Relaxed crystal structures

Ni2Pt (I41/amd), relaxed in r2SCAN:
{"group": "I4_1/amd", "origin": 2, "cell": {"a": 3.654, "c": 22.154}, "sites": [["Ni", "8e", 0, 0.25, 0.1251], ["Ni", "8e", 0, 0.25, 0.2939], ["Pt", "8e", 0, 0.25, 0.7945]]}

TaNi2Pt (I4/mmm), relaxed in r2SCAN:
{"group": "I4/mmm", "cell": {"a": 3.774, "c": 7.468}, "sites": [["Ta", "2a", 0, 0, 0], ["Pt", "2b", 0, 0, 0.5], ["Ni", "4d", 0, 0.5, 0.25]]}

TaNi2Pt (Pmn21), relaxed in r2SCAN:
{"group": "Pmn2_1", "cell": {"a": 4.327, "b": 4.698, "c": 5.218}, "sites": [["Ta", "2a", 0, 0.1471, 0], ["Ni", "2a", 0, 0.1674, 0.5008], ["Ni", "2a", 0, 0.6711, 0.2473], ["Pt", "2a", 0, 0.6554, 0.7494]]}

TiNi2Pt (Cmcm), relaxed in r2SCAN:
{"group": "Cmcm", "cell": {"a": 5.267, "b": 9.036, "c": 8.517}, "sites": [["Ti", "4a", 0, 0, 0], ["Ti", "4c", 0, 0.3253, 0.25], ["Pt", "4b", 0, 0.5, 0], ["Pt", "4c", 0, 0.8282, 0.25], ["Ni", "8d", 0.25, 0.25, 0], ["Ni", "8g", 0.2494, 0.0872, 0.25]]}

HfNi2Pt (Cmcm), relaxed in r2SCAN:
{"group": "Cmcm", "cell": {"a": 5.459, "b": 9.233, "c": 4.389}, "sites": [["Hf", "4c", 0, 0.3392, 0.25], ["Pt", "4c", 0, 0.84, 0.25], ["Ni", "8g", 0.2406, 0.0792, 0.25]]}

W3Ni4Pt2 (Immm), relaxed in r2SCAN:
{"group": "Immm", "cell": {"a": 8.044, "b": 7.943, "c": 3.726}, "sites": [["W", "2a", 0, 0, 0], ["W", "4e", 0.327, 0, 0], ["Pt", "4g", 0, 0.3267, 0], ["Ni", "8n", 0.3305, 0.3369, 0]]}

W3Ni4Pt2 (C2/m), relaxed in r2SCAN:
{"group": "C2/m", "cell": {"a": 8.339, "b": 3.756, "c": 8.032, "beta": 108.85}, "sites": [["W", "2a", 0, 0, 0], ["W", "4i", 0.0021, 0, 0.3375], ["Pt", "4i", 0.6719, 0, 0.225], ["Ni", "4i", 0.6609, 0, 0.5505], ["Ni", "4i", 0.6665, 0, 0.8922]]}

VW2Ni4Pt2 (Immm), relaxed in r2SCAN:
{"group": "Immm", "cell": {"a": 7.901, "b": 7.841, "c": 3.743}, "sites": [["V", "2a", 0, 0, 0], ["W", "4e", 0.3241, 0, 0], ["Pt", "4g", 0, 0.3228, 0], ["Ni", "8n", 0.3316, 0.338, 0]]}

W3Ni4Pt2 (P21/m), relaxed in r2SCAN:
{"group": "P2_1/m", "cell": {"a": 7.906, "b": 4.328, "c": 7.963, "beta": 119.19}, "sites": [["W", "2e", 0.0942, 0.25, 0.2001], ["W", "2e", 0.4403, 0.25, 0.8798], ["W", "2e", 0.767, 0.25, 0.5523], ["Pt", "2e", 0.4349, 0.25, 0.2214], ["Pt", "2e", 0.1142, 0.25, 0.5595], ["Ni", "2e", 0.7784, 0.25, 0.8899], ["Ni", "2e", 0.7751, 0.25, 0.2111], ["Ni", "2e", 0.1087, 0.25, 0.8863], ["Ni", "2e", 0.4462, 0.25, 0.5529]]}
